Relaxed structures from a DFT study of the C11b MoSi2(110) / 1 atomic plane of rock-salt TiN(001) / C11b MoSi2(110) junction

They can include metastable forms and reference structures, such as a clean host or a free molecule. Learned potentials proposed many of the starting structures, and made any amorphous part.

The stack (Mo60N12Si120Ti12), relaxed in r2SCAN under constraints:
204
Lattice="9.0158 0 0 -2.5246 11.8267 0 0 0 37" pbc="T T F"
Si 1.099 0.65 6.5
Si 5.607 0.65 6.5
Mo 3.336 1.971 6.5
Mo 7.844 1.971 6.5
Si 1.065 3.292 6.5
Si 5.573 3.292 6.5
Si 3.263 4.592 6.5
Si 7.771 4.592 6.5
Mo 0.992 5.913 6.5
Mo 5.5 5.913 6.5
Si -1.279 7.235 6.5
Si 3.229 7.235 6.5
Si 0.919 8.534 6.5
Si 5.426 8.534 6.5
Mo -1.353 9.856 6.5
Mo 3.155 9.856 6.5
Si 0.884 11.177 6.5
Si 5.392 11.177 6.5
Mo 0 0 8.764
Mo 4.508 0 8.764
Si 2.237 1.321 8.764
Si 6.745 1.321 8.764
Si -0.073 2.621 8.764
Si 4.435 2.621 8.764
Mo 2.164 3.942 8.764
Mo 6.672 3.942 8.764
Si -0.107 5.264 8.764
Si 4.401 5.264 8.764
Si 2.091 6.563 8.764
Si 6.598 6.563 8.764
Mo -0.18 7.884 8.764
Mo 4.327 7.884 8.764
Si 2.056 9.206 8.764
Si 6.564 9.206 8.764
Si -0.254 10.505 8.764
Si 4.254 10.505 8.764
Si 5.615 0.655 11.029
Mo 3.34 1.967 11.014
Mo 7.844 1.975 11.032
Si 1.053 3.283 11.013
Si 5.584 3.292 11.044
Si 3.262 4.586 11.03
Si 7.773 4.59 11.045
Mo 0.98 5.919 11.023
Mo 5.504 5.915 11.022
Si -1.288 7.229 11.023
Si 3.227 7.235 11.011
Si 0.913 8.535 11.021
Si 5.435 8.542 11.025
Mo -1.352 9.85 11.027
Mo 3.161 9.854 11.018
Si 0.877 11.181 11.018
Si 5.395 11.18 11.033
Si 1.094 0.649 11.051
Mo 2.159 3.951 13.232
Si 2.052 9.215 13.249
Si 2.221 1.331 13.287
Si 6.762 1.324 13.343
Si 4.462 2.619 13.282
Mo 6.683 3.944 13.332
Si -0.108 5.232 13.32
Si 4.422 5.275 13.257
Si 2.076 6.552 13.265
Si 6.612 6.564 13.331
Mo -0.204 7.877 13.288
Mo 4.337 7.901 13.269
Si 6.563 9.22 13.334
Si -0.273 10.509 13.307
Si 4.262 10.534 13.306
Mo -2.519 11.818 13.299
Mo 1.988 11.82 13.261
Si -0.062 2.616 13.353
Si 3.286 4.541 15.323
Mo 3.375 1.966 15.422
Si 3.203 7.267 15.4
Si 0.924 8.549 15.395
Si 5.563 0.582 15.51
Si 1.143 0.684 15.537
Mo 1.039 5.929 15.537
Si 5.339 8.646 15.507
Mo 3.078 9.837 15.483
Si 0.821 11.236 15.461
Mo 7.852 1.939 15.613
Si 5.474 3.381 15.578
Mo 5.465 5.948 15.55
Si -1.217 7.125 15.624
Mo -1.361 9.876 15.666
Si 7.842 4.552 15.756
Si 5.34 11.21 15.838
Si 1.196 3.256 15.86
N 7.624 3.453 17.281
N 7.625 0.511 17.446
Ti 5.889 1.906 17.649
N 1.488 3.304 17.658
Ti 3.33 5.169 17.72
N 1.713 6.377 17.672
N 4.902 6.375 17.725
Ti 6.384 7.874 17.744
N 2.004 9.474 17.704
Ti 0.32 7.935 17.786
N -1.127 9.453 17.834
Ti 6.246 4.885 18.038
Ti 3.413 8.106 18.074
Ti 0.419 10.827 18.127
Ti 3.513 10.911 18.125
Ti -0.043 2.028 18.155
N 1.447 0.553 18.282
Ti 2.967 1.946 18.297
Ti 0.463 4.952 18.296
N 5.016 9.268 18.279
Ti 6.474 10.8 18.332
N 4.557 0.548 18.382
N -1.3 6.219 18.641
N 4.558 3.681 18.665
Si -1.415 7.321 20.172
Si 5.392 3.359 20.269
Si 7.594 2.102 20.416
Mo 0.983 0.683 20.497
Mo 5.344 0.739 20.5
Si 0.853 3.317 20.461
Mo 3.129 4.625 20.526
Mo 7.607 4.737 20.508
Si 3.061 7.248 20.494
Mo 5.31 8.647 20.46
Si 5.096 11.366 20.484
Si 0.887 6.043 20.581
Si 5.311 6.078 20.597
Mo 0.784 8.612 20.637
Si -1.438 9.845 20.571
Si 2.977 9.92 20.578
Si 0.701 11.157 20.705
Si 3.092 2.05 20.78
Si 8.832 0.084 22.744
Si 6.54 1.416 22.739
Mo -0.246 2.707 22.734
Si 1.993 4.034 22.74
Si 6.504 4.051 22.736
Si -0.313 5.339 22.742
Si 4.211 5.316 22.75
Si 4.185 7.97 22.726
Si 6.364 9.266 22.747
Si 4.354 0.098 22.809
Si 2.004 1.374 22.828
Mo 4.286 2.707 22.803
Mo 1.957 6.635 22.787
Mo 6.439 6.661 22.785
Si -0.341 7.95 22.755
Si 1.872 9.259 22.8
Mo -0.439 10.605 22.818
Mo 4.092 10.613 22.761
Mo 0.927 0.747 25.043
Mo 5.452 0.739 25.044
Si 3.176 2.072 25.035
Si 7.677 2.066 25.027
Si 0.861 3.368 25.026
Mo 3.103 4.682 25.04
Mo 7.614 4.679 25.032
Si 0.832 6.001 25.028
Si 5.342 6.007 25.009
Si -1.478 7.304 25.042
Si 3.038 7.302 25.038
Mo 0.757 8.625 25.045
Mo 5.262 8.635 25.038
Si -1.525 9.938 25.049
Si 2.998 9.946 25.043
Si 5.193 11.251 25.037
Si 5.381 3.369 25.05
Si 0.686 11.244 25.057
Si 4.347 0.093 27.3
Si 8.854 0.093 27.3
Si 2.037 1.393 27.3
Si 6.544 1.393 27.3
Mo -0.234 2.714 27.3
Mo 4.273 2.714 27.3
Si 2.002 4.035 27.3
Si 6.51 4.035 27.3
Si -0.308 5.335 27.3
Si 4.2 5.335 27.3
Mo 1.929 6.656 27.3
Mo 6.437 6.656 27.3
Si -0.342 7.977 27.3
Si 4.166 7.977 27.3
Si 1.856 9.277 27.3
Si 6.364 9.277 27.3
Mo -0.415 10.598 27.3
Mo 4.093 10.598 27.3
Mo 0.938 0.743 29.564
Mo 5.446 0.743 29.564
Si 3.175 2.064 29.564
Si 7.682 2.064 29.564
Si 0.864 3.364 29.564
Si 5.372 3.364 29.564
Mo 3.101 4.685 29.564
Mo 7.609 4.685 29.564
Si 0.83 6.006 29.564
Si 5.338 6.006 29.564
Si -1.48 7.306 29.564
Si 3.028 7.306 29.564
Mo 0.757 8.627 29.564
Mo 5.265 8.627 29.564
Si -1.514 9.949 29.564
Si 2.994 9.949 29.564
Si 0.684 11.248 29.564
Si 5.192 11.248 29.564

The stack (Mo60N12Si120Ti12), relaxed in r2SCAN under constraints:
204
Lattice="9.0158 0 0 -2.5246 11.8267 0 0 0 37" pbc="T T F"
Si 1.099 0.65 6.5
Si 5.607 0.65 6.5
Mo 3.336 1.971 6.5
Mo 7.844 1.971 6.5
Si 1.065 3.292 6.5
Si 5.573 3.292 6.5
Si 3.263 4.592 6.5
Si 7.771 4.592 6.5
Mo 0.992 5.913 6.5
Mo 5.5 5.913 6.5
Si -1.279 7.235 6.5
Si 3.229 7.235 6.5
Si 0.919 8.534 6.5
Si 5.426 8.534 6.5
Mo -1.353 9.856 6.5
Mo 3.155 9.856 6.5
Si 0.884 11.177 6.5
Si 5.392 11.177 6.5
Mo 0 0 8.764
Mo 4.508 0 8.764
Si 2.237 1.321 8.764
Si 6.745 1.321 8.764
Si -0.073 2.621 8.764
Si 4.435 2.621 8.764
Mo 2.164 3.942 8.764
Mo 6.672 3.942 8.764
Si -0.107 5.264 8.764
Si 4.401 5.264 8.764
Si 2.091 6.563 8.764
Si 6.598 6.563 8.764
Mo -0.18 7.884 8.764
Mo 4.327 7.884 8.764
Si 2.056 9.206 8.764
Si 6.564 9.206 8.764
Si -0.254 10.505 8.764
Si 4.254 10.505 8.764
Si 5.608 0.646 11.047
Mo 3.334 1.971 11.021
Mo 7.841 1.974 11.018
Si 1.059 3.281 11.007
Si 5.572 3.288 11.014
Si 3.267 4.591 11.008
Si 7.776 4.596 11.016
Mo 0.993 5.914 11.016
Mo 5.505 5.917 11.006
Si -1.279 7.239 11.027
Si 3.226 7.241 11.02
Si 0.916 8.539 11.038
Si 5.434 8.545 11.031
Mo -1.35 9.85 11.031
Mo 3.155 9.858 11.029
Si 0.876 11.173 11.039
Si 5.391 11.175 11.042
Si 1.097 0.642 11.063
Mo 2.167 3.936 13.25
Si 4.425 5.274 13.235
Mo 0.009 0.011 13.291
Mo 4.488 0.017 13.297
Si 2.23 1.302 13.32
Si 6.769 1.316 13.315
Si -0.065 2.617 13.295
Si 4.449 2.604 13.285
Mo 6.682 3.963 13.254
Si -0.098 5.251 13.286
Si 2.086 6.567 13.282
Si 6.607 6.593 13.293
Mo -0.178 7.866 13.306
Mo 4.339 7.864 13.262
Si 2.034 9.218 13.299
Si 6.562 9.224 13.34
Si 4.262 10.509 13.338
Si -0.263 10.505 13.38
Si 3.301 4.604 15.329
Si 5.688 0.542 15.454
Mo 7.852 2.047 15.537
Si 1.168 3.191 15.502
Si 5.578 3.337 15.473
Si 7.73 4.663 15.462
Mo 5.469 5.899 15.542
Si 3.211 7.303 15.471
Si 5.343 8.623 15.524
Mo 3.112 9.826 15.453
Si 1.09 0.591 15.625
Mo 3.423 2.024 15.551
Mo 1.037 5.855 15.57
Si -1.259 7.161 15.581
Si 0.936 8.498 15.575
Mo -1.395 9.803 15.581
Si 0.842 11.251 15.688
Si 5.346 11.186 16.011
N 4.245 2.636 17.619
N 4.804 5.892 17.603
N 7.464 2.671 17.712
Ti -0.148 4.155 17.705
N 1.526 5.693 17.725
Ti 5.86 1.494 17.813
Ti 2.742 4.059 17.846
N -1.161 8.845 17.763
N 5.125 11.513 17.806
Ti 6.366 7.321 17.912
Ti 0.501 9.946 17.93
Ti -0.043 1.278 18.082
Ti 0.209 7.099 18.076
Ti 5.978 4.432 18.219
Ti 3.096 1.033 18.338
N 1.305 2.834 18.337
Ti 3.341 7.202 18.338
N 7.642 5.582 18.442
N 1.749 8.515 18.449
N 4.937 8.621 18.402
Ti 3.693 10.29 18.371
N -1.046 11.712 18.428
Ti 6.589 10.228 18.475
N 2.179 11.699 18.52
Si 1.085 3.101 20.158
Si 5.588 3.033 20.422
Si 7.861 1.857 20.534
Si -1.287 7.061 20.486
Mo 5.386 8.389 20.547
Mo 1.114 0.401 20.606
Mo 5.53 0.44 20.603
Mo 7.823 4.471 20.59
Si 1.081 5.667 20.606
Si 5.506 5.754 20.603
Mo 0.995 8.35 20.587
Si 5.259 11.089 20.63
Si 3.274 1.908 20.714
Mo 3.325 4.45 20.694
Si -1.284 9.586 20.675
Si 0.854 10.938 20.68
Si 3.246 6.96 20.791
Si 3.126 9.694 20.819
Si 2.188 1.126 22.839
Si 6.73 1.143 22.833
Si 2.169 3.76 22.817
Si 6.695 3.763 22.774
Si -0.13 5.045 22.813
Mo 6.616 6.404 22.85
Si -0.169 7.672 22.841
Si 6.539 9.008 22.849
Si 6.5 11.649 22.847
Mo -0.065 2.429 22.859
Mo 4.469 2.429 22.858
Si 4.407 5.047 22.856
Mo 2.094 6.401 22.901
Si 4.362 7.707 22.886
Si 2.014 8.991 22.91
Mo -0.245 10.3 22.883
Mo 4.274 10.332 22.895
Si 1.986 11.666 22.866
Mo 1.12 0.466 25.128
Mo 5.627 0.469 25.127
Si 3.352 1.797 25.103
Si 7.863 1.799 25.088
Si 1.044 3.093 25.109
Si 5.56 3.096 25.116
Mo 3.28 4.411 25.124
Mo 7.787 4.416 25.121
Si 0.999 5.721 25.128
Si 5.523 5.73 25.107
Si -1.299 7.03 25.121
Si 3.21 7.027 25.135
Mo 0.929 8.354 25.139
Mo 5.443 8.359 25.134
Si -1.34 9.672 25.13
Si 3.169 9.679 25.141
Si 0.863 10.98 25.135
Si 5.377 10.987 25.142
Si 2.215 1.12 27.386
Si 6.723 1.12 27.386
Mo -0.056 2.441 27.386
Mo 4.452 2.441 27.386
Si 2.181 3.763 27.386
Si 6.689 3.763 27.386
Si -0.129 5.062 27.386
Si 4.379 5.062 27.386
Mo 2.108 6.384 27.386
Mo 6.616 6.384 27.386
Si -0.163 7.705 27.386
Si 4.345 7.705 27.386
Si 2.035 9.005 27.386
Si 6.543 9.005 27.386
Mo -0.236 10.326 27.386
Mo 4.272 10.326 27.386
Si 2.001 11.647 27.386
Si 6.509 11.647 27.386
Mo 1.116 0.47 29.65
Mo 5.624 0.47 29.65
Si 3.353 1.792 29.65
Si 7.861 1.792 29.65
Si 1.043 3.091 29.65
Si 5.551 3.091 29.65
Mo 3.28 4.413 29.65
Mo 7.788 4.413 29.65
Si 1.009 5.734 29.65
Si 5.517 5.734 29.65
Si -1.301 7.033 29.65
Si 3.207 7.033 29.65
Mo 0.936 8.355 29.65
Mo 5.444 8.355 29.65
Si -1.335 9.676 29.65
Si 3.173 9.676 29.65
Si 0.863 10.976 29.65
Si 5.371 10.976 29.65

The stack (Mo60N12Si120Ti12), relaxed in r2SCAN under constraints:
204
Lattice="9.0158 0 0 -2.5246 11.8267 0 0 0 37" pbc="T T F"
Si 1.099 0.65 6.5
Si 5.607 0.65 6.5
Mo 3.336 1.971 6.5
Mo 7.844 1.971 6.5
Si 1.065 3.292 6.5
Si 5.573 3.292 6.5
Si 3.263 4.592 6.5
Si 7.771 4.592 6.5
Mo 0.992 5.913 6.5
Mo 5.5 5.913 6.5
Si -1.279 7.235 6.5
Si 3.229 7.235 6.5
Si 0.919 8.534 6.5
Si 5.426 8.534 6.5
Mo -1.353 9.856 6.5
Mo 3.155 9.856 6.5
Si 0.884 11.177 6.5
Si 5.392 11.177 6.5
Mo 0 0 8.764
Mo 4.508 0 8.764
Si 2.237 1.321 8.764
Si 6.745 1.321 8.764
Si -0.073 2.621 8.764
Si 4.435 2.621 8.764
Mo 2.164 3.942 8.764
Mo 6.672 3.942 8.764
Si -0.107 5.264 8.764
Si 4.401 5.264 8.764
Si 2.091 6.563 8.764
Si 6.598 6.563 8.764
Mo -0.18 7.884 8.764
Mo 4.327 7.884 8.764
Si 2.056 9.206 8.764
Si 6.564 9.206 8.764
Si -0.254 10.505 8.764
Si 4.254 10.505 8.764
Si 1.104 0.648 11.034
Si 5.605 0.642 11.026
Mo 3.33 1.975 11.017
Mo 7.852 1.971 11.024
Si 1.064 3.291 11.022
Si 5.572 3.298 11.004
Si 3.259 4.595 11.021
Si 7.782 4.604 11.012
Mo 0.994 5.907 11.028
Mo 5.499 5.916 11.029
Si -1.282 7.236 11.026
Si 3.219 7.239 11.024
Si 5.426 8.539 11.036
Mo -1.358 9.861 11.035
Mo 3.157 9.854 11.029
Si 0.877 11.171 11.013
Si 5.397 11.172 11.037
Si 0.913 8.532 11.055
Si 6.778 1.338 13.235
Si 4.421 2.613 13.238
Mo 0.013 0.006 13.329
Mo 4.498 0.009 13.255
Si 2.24 1.295 13.318
Si -0.051 2.63 13.316
Mo 2.16 3.924 13.291
Mo 6.688 3.958 13.255
Si -0.112 5.274 13.322
Si 4.387 5.282 13.277
Si 2.069 6.568 13.334
Si 6.596 6.591 13.32
Mo -0.184 7.879 13.287
Mo 4.313 7.888 13.293
Si 2.043 9.229 13.312
Si 6.571 9.201 13.326
Si -0.246 10.491 13.324
Si 4.266 10.509 13.321
Si 5.689 0.666 15.286
Si 5.554 3.326 15.324
Mo 3.434 1.98 15.548
Si 3.258 4.583 15.459
Si 7.693 4.689 15.518
Mo 5.425 5.889 15.531
Si 3.149 7.336 15.546
Si 0.937 8.478 15.472
Si 5.364 8.5 15.493
Mo 3.131 9.925 15.525
Si 1.199 0.612 15.645
Mo 7.802 2.035 15.563
Si 1.163 3.182 15.573
Mo 0.957 5.895 15.592
Mo -1.349 9.796 15.556
Si 5.41 11.234 15.606
Si 0.871 11.182 15.792
Si -1.337 7.22 15.895
N -1.442 8.316 17.44
N 1.697 10.869 17.398
N 4.274 2.183 17.667
Ti -0.118 3.766 17.727
Ti 5.845 0.815 17.773
N 7.395 2.171 17.769
Ti 6.026 3.806 17.828
N 1.355 5.285 17.797
N 4.638 5.276 17.755
Ti 5.821 9.638 17.769
Ti 8.85 0.699 17.904
Ti 3.012 6.407 17.906
Ti 2.83 3.596 18.005
Ti 0.024 9.674 18.028
N 7.518 5.128 18.243
Ti -0.042 6.684 18.324
Ti 6.081 6.708 18.254
N 1.38 8.197 18.341
Ti 2.946 9.372 18.338
Ti 2.923 0.815 18.407
N 4.581 8.194 18.378
N 4.781 11.263 18.415
N 1.195 2.215 18.614
N -1.36 11.087 18.78
Si 0.914 3.339 20.247
Si 5.072 11.302 20.211
Si -1.577 9.996 20.311
Mo 0.936 0.782 20.443
Mo 7.628 4.682 20.382
Si -1.52 7.427 20.449
Si 3.219 2.137 20.544
Si 7.62 2.055 20.519
Si 5.38 3.35 20.493
Mo 0.801 8.604 20.509
Mo 5.228 8.614 20.511
Si 0.789 11.174 20.489
Mo 5.411 0.751 20.633
Si 0.907 5.898 20.587
Si 5.31 5.987 20.622
Si 3.053 7.242 20.63
Mo 3.119 4.688 20.651
Si 2.977 10.006 20.732
Si 8.842 0.111 22.703
Si 2.019 1.401 22.716
Si 6.513 4.035 22.719
Si -0.316 5.33 22.733
Si -0.356 7.986 22.728
Si 6.364 9.314 22.736
Mo -0.428 10.605 22.727
Si 4.32 0.106 22.774
Si 6.553 1.398 22.765
Mo -0.246 2.731 22.761
Mo 4.274 2.721 22.796
Si 1.989 4.018 22.759
Si 4.207 5.334 22.81
Mo 1.91 6.67 22.8
Mo 6.452 6.668 22.755
Si 4.175 7.993 22.779
Si 1.838 9.276 22.8
Mo 4.101 10.598 22.821
Mo 0.934 0.75 25.026
Mo 5.44 0.755 25.044
Si 3.164 2.07 25.021
Si 7.681 2.076 25.003
Si 0.857 3.371 25.024
Si 5.377 3.372 25.03
Mo 3.092 4.698 25.043
Mo 7.603 4.702 25.03
Si 0.818 6.01 25.03
Si 5.34 6.016 25.032
Si -1.476 7.321 25.029
Si 3.029 7.317 25.043
Mo 0.747 8.639 25.038
Mo 5.275 8.632 25.033
Si -1.52 9.962 25.011
Si 2.993 9.965 25.024
Si 0.671 11.26 25.012
Si 5.201 11.268 25.041
Si 4.342 0.104 27.291
Si 8.85 0.104 27.291
Si 2.032 1.404 27.291
Si 6.54 1.404 27.291
Mo -0.239 2.725 27.291
Mo 4.269 2.725 27.291
Si 1.998 4.047 27.291
Si 6.506 4.047 27.291
Si -0.312 5.346 27.291
Si 4.196 5.346 27.291
Mo 1.925 6.668 27.291
Mo 6.433 6.668 27.291
Si -0.346 7.989 27.291
Si 4.162 7.989 27.291
Si 1.852 9.289 27.291
Si 6.36 9.289 27.291
Mo -0.419 10.61 27.291
Mo 4.089 10.61 27.291
Mo 0.933 0.754 29.555
Mo 5.441 0.754 29.555
Si 3.17 2.076 29.555
Si 7.678 2.076 29.555
Si 0.86 3.375 29.555
Si 5.368 3.375 29.555
Mo 3.097 4.697 29.555
Mo 7.605 4.697 29.555
Si 0.826 6.018 29.555
Si 5.334 6.018 29.555
Si -1.484 7.317 29.555
Si 3.024 7.317 29.555
Mo 0.753 8.639 29.555
Mo 5.261 8.639 29.555
Si -1.518 9.96 29.555
Si 2.99 9.96 29.555
Si 0.68 11.26 29.555
Si 5.188 11.26 29.555

The stack (Mo59N12Si118Ti12), relaxed in r2SCAN under constraints:
201
Lattice="9.0158 0 0 -2.5246 11.8267 0 0 0 37" pbc="T T F"
Si 1.099 0.65 6.5
Si 5.607 0.65 6.5
Mo 3.336 1.971 6.5
Mo 7.844 1.971 6.5
Si 1.065 3.292 6.5
Si 5.573 3.292 6.5
Si 3.263 4.592 6.5
Si 7.771 4.592 6.5
Mo 0.992 5.913 6.5
Mo 5.5 5.913 6.5
Si -1.279 7.235 6.5
Si 3.229 7.235 6.5
Si 0.919 8.534 6.5
Si 5.426 8.534 6.5
Mo -1.353 9.856 6.5
Mo 3.155 9.856 6.5
Si 0.884 11.177 6.5
Si 5.392 11.177 6.5
Mo 0 0 8.764
Mo 4.508 0 8.764
Si 2.237 1.321 8.764
Si 6.745 1.321 8.764
Si -0.073 2.621 8.764
Si 4.435 2.621 8.764
Mo 2.164 3.942 8.764
Mo 6.672 3.942 8.764
Si -0.107 5.264 8.764
Si 4.401 5.264 8.764
Si 2.091 6.563 8.764
Si 6.598 6.563 8.764
Mo -0.18 7.884 8.764
Mo 4.327 7.884 8.764
Si 2.056 9.206 8.764
Si 6.564 9.206 8.764
Si -0.254 10.505 8.764
Si 4.254 10.505 8.764
Si 1.098 0.653 11.044
Si 5.616 0.655 11.024
Mo 3.338 1.965 11.025
Mo 7.848 1.966 11.03
Si 1.062 3.285 11.034
Si 3.269 4.587 11.025
Si 7.768 4.591 11.022
Mo 0.987 5.914 11.012
Mo 5.496 5.92 11.022
Si -1.287 7.228 11.019
Si 3.229 7.234 11.015
Si 0.921 8.535 11.011
Si 5.432 8.541 11.018
Mo -1.357 9.861 11.024
Mo 3.161 9.855 11.022
Si 0.883 11.183 11.029
Si 5.392 11.181 11.044
Si 5.574 3.292 11.05
Si 2.091 6.545 13.244
Si 2.223 1.325 13.342
Si 6.74 1.327 13.335
Si -0.079 2.627 13.321
Si 4.434 2.616 13.304
Mo 2.171 3.936 13.259
Mo 6.661 3.959 13.29
Si -0.113 5.237 13.296
Si 4.398 5.261 13.326
Si 6.595 6.557 13.304
Mo -0.198 7.89 13.254
Mo 4.334 7.892 13.281
Si 2.058 9.209 13.267
Si 6.563 9.194 13.311
Si -0.261 10.498 13.279
Si 4.265 10.519 13.321
Mo 2.003 11.816 13.28
Mo 6.491 11.811 13.343
Mo 1 5.896 15.417
Si 3.188 7.21 15.41
Si 0.935 8.443 15.425
Si 0.837 11.257 15.396
Mo 3.34 1.967 15.49
Mo 7.838 2.037 15.52
Si 1.11 3.329 15.519
Si 5.479 3.367 15.486
Si -1.215 7.139 15.483
Si 5.374 8.632 15.542
Si 5.622 0.648 15.601
Si 3.247 4.562 15.566
Mo 5.481 5.971 15.612
Mo -1.287 9.805 15.565
Mo 3.099 9.82 15.551
Si 5.424 11.146 15.65
Si 1.098 0.621 15.698
Si 7.795 4.588 15.764
N 7.884 3.504 17.366
Ti 6.744 8.015 17.717
N 2.437 9.588 17.73
Ti 0.549 2.041 17.816
Ti 6.167 2.072 17.767
N 5.264 6.463 17.769
Ti 3.887 8.09 17.798
N -0.738 9.572 17.767
Ti 0.894 10.85 17.821
Ti 3.89 11.079 17.912
Ti -2.096 10.993 18.034
Ti 0.367 4.908 18.113
Ti 0.747 7.876 18.145
Ti 6.584 5.019 18.216
Ti 3.759 5.224 18.17
N -0.893 6.619 18.185
N 2.35 6.669 18.242
N 4.949 3.491 18.275
N 4.85 0.523 18.544
N 1.809 3.428 18.471
N 5.419 9.587 18.57
N 1.906 0.49 18.71
N 7.802 0.761 18.654
Ti 3.339 2.181 18.695
Si 7.78 1.875 20.165
Si 5.59 8.563 20.187
Si 1.188 0.664 20.343
Si 5.321 0.713 20.272
Mo -1.269 7.019 20.329
Mo 5.229 11.131 20.34
Mo 5.487 3.355 20.361
Si 7.796 4.437 20.447
Si 5.361 5.965 20.448
Mo 3.103 7.12 20.421
Mo 0.969 3.276 20.466
Si 0.804 8.559 20.538
Si 3.237 9.63 20.532
Si 0.964 5.82 20.588
Si 3.195 4.455 20.652
Si 1.812 11.765 22.346
Si 4.363 2.53 22.537
Si 6.411 11.719 22.517
Mo 6.64 1.269 22.607
Si -0.165 2.529 22.631
Si 6.583 3.867 22.637
Si 6.56 6.513 22.623
Si -0.302 7.834 22.602
Si 4.276 7.84 22.611
Mo 6.476 9.127 22.632
Si -0.321 10.481 22.645
Mo 2.106 1.238 22.681
Si 2.063 3.818 22.694
Mo -0.208 5.186 22.688
Mo 4.33 5.219 22.68
Si 2.045 6.52 22.691
Mo 1.964 9.129 22.654
Si 4.191 10.513 22.658
Si 5.529 0.601 24.817
Si 1.034 0.589 24.857
Si 3.25 1.887 24.881
Si 7.736 1.884 24.864
Mo 0.96 3.219 24.916
Mo 5.468 3.223 24.903
Si 3.208 4.533 24.904
Si 7.705 4.529 24.911
Si 0.897 5.844 24.91
Si 5.417 5.855 24.911
Mo -1.371 7.16 24.913
Mo 3.135 7.174 24.907
Si 0.851 8.492 24.897
Si 5.381 8.498 24.856
Si -1.446 9.791 24.877
Si 3.062 9.806 24.9
Mo 0.787 11.095 24.908
Mo 5.294 11.105 24.903
Mo 2.142 1.252 27.155
Mo 6.65 1.252 27.155
Si -0.129 2.573 27.155
Si 4.379 2.573 27.155
Si 2.068 3.873 27.155
Si 6.576 3.873 27.155
Mo -0.203 5.194 27.155
Mo 4.305 5.194 27.155
Si 2.034 6.516 27.155
Si 6.542 6.516 27.155
Si -0.276 7.815 27.155
Si 4.232 7.815 27.155
Mo 1.961 9.136 27.155
Mo 6.469 9.136 27.155
Si -0.31 10.458 27.155
Si 4.198 10.458 27.155
Si 1.888 11.757 27.155
Si 6.396 11.757 27.155
Si 1.043 0.602 29.419
Si 5.551 0.602 29.419
Si 3.241 1.902 29.419
Si 7.748 1.902 29.419
Mo 0.97 3.223 29.419
Mo 5.477 3.223 29.419
Si 3.206 4.544 29.419
Si 7.714 4.544 29.419
Si 0.896 5.844 29.419
Si 5.404 5.844 29.419
Mo -1.375 7.165 29.419
Mo 3.133 7.165 29.419
Si 0.862 8.487 29.419
Si 5.37 8.487 29.419
Si -1.448 9.786 29.419
Si 3.06 9.786 29.419
Mo 0.789 11.108 29.419
Mo 5.297 11.108 29.419

One of the parted halves (Mo30N12Si60Ti12), relaxed in r2SCAN with the first 36 atoms held:
114
Lattice="9.0158 0 0 -2.5246 11.8267 0 0 0 37" pbc="T T F"
Si 1.099 0.65 6.5
Si 5.607 0.65 6.5
Mo 3.336 1.971 6.5
Mo 7.844 1.971 6.5
Si 1.065 3.292 6.5
Si 5.573 3.292 6.5
Si 3.263 4.592 6.5
Si 7.771 4.592 6.5
Mo 0.992 5.913 6.5
Mo 5.5 5.913 6.5
Si -1.279 7.235 6.5
Si 3.229 7.235 6.5
Si 0.919 8.534 6.5
Si 5.426 8.534 6.5
Mo -1.353 9.856 6.5
Mo 3.155 9.856 6.5
Si 0.884 11.177 6.5
Si 5.392 11.177 6.5
Mo 0 0 8.764
Mo 4.508 0 8.764
Si 2.237 1.321 8.764
Si 6.745 1.321 8.764
Si -0.073 2.621 8.764
Si 4.435 2.621 8.764
Mo 2.164 3.942 8.764
Mo 6.672 3.942 8.764
Si -0.107 5.264 8.764
Si 4.401 5.264 8.764
Si 2.091 6.563 8.764
Si 6.598 6.563 8.764
Mo -0.18 7.884 8.764
Mo 4.327 7.884 8.764
Si 2.056 9.206 8.764
Si 6.564 9.206 8.764
Si -0.254 10.505 8.764
Si 4.254 10.505 8.764
Si 5.607 0.647 11.037
Si 1.107 0.65 11.049
Mo 3.324 1.982 11.019
Mo 7.847 1.974 11.031
Si 1.058 3.285 11.019
Si 5.57 3.297 11.015
Si 3.258 4.593 11.017
Si 7.776 4.602 11.017
Mo 0.99 5.908 11.029
Mo 5.505 5.912 11.021
Si -1.279 7.239 11.031
Si 3.219 7.238 11.02
Si 0.911 8.534 11.042
Si 5.431 8.543 11.029
Mo -1.351 9.863 11.036
Mo 3.159 9.851 11.013
Si 0.874 11.172 11.02
Si 5.402 11.179 11.026
Mo 4.518 0.022 13.223
Mo 0.019 0.012 13.34
Si 6.753 1.336 13.284
Si -0.078 2.629 13.311
Si 4.418 2.597 13.253
Mo 2.143 3.927 13.289
Mo 6.669 3.974 13.287
Si -0.122 5.274 13.322
Si 4.385 5.282 13.251
Si 2.067 6.567 13.32
Si 6.586 6.595 13.304
Mo -0.188 7.868 13.302
Mo 4.33 7.865 13.259
Si 2.034 9.227 13.264
Si 6.584 9.214 13.322
Si 4.289 10.518 13.253
Si 2.25 1.285 13.352
Si -0.229 10.508 13.372
Si 5.648 0.557 15.388
Si 5.515 3.317 15.369
Si 3.259 4.576 15.396
Mo 3.178 9.852 15.363
Si 3.159 7.344 15.515
Si 0.977 8.546 15.501
Si 5.381 8.565 15.474
Mo 3.379 1.981 15.58
Mo 7.763 2.022 15.584
Si 1.081 3.219 15.551
Si 7.68 4.692 15.574
Mo 0.974 5.912 15.613
Mo 5.418 5.931 15.56
Mo -1.321 9.806 15.594
Si 5.372 11.243 15.612
Si 1.085 0.683 15.658
Si -1.323 7.255 15.726
Si 1.06 11.07 16.074
N -1.421 8.287 17.393
Ti 5.649 1.123 17.774
N 3.933 2.17 17.834
Ti 2.514 3.596 17.799
Ti -0.154 3.892 17.758
Ti 6.21 4.189 17.773
N 4.694 5.505 17.818
Ti 2.362 0.789 17.933
N 7.232 2.39 17.897
N 1.465 5.387 17.917
Ti 3.139 6.739 17.914
Ti 5.719 9.928 17.926
Ti 8.601 0.869 17.966
Ti 6.043 6.978 18.009
Ti 2.851 9.714 18.049
N 1.282 11.09 17.956
Ti 0.138 6.818 18.053
Ti -0.191 9.768 18.167
N 1.115 2.341 18.343
N 4.404 11.329 18.274
N 7.536 5.492 18.401
N 1.438 8.283 18.402
N 4.525 8.304 18.378
N -1.613 11.054 18.52
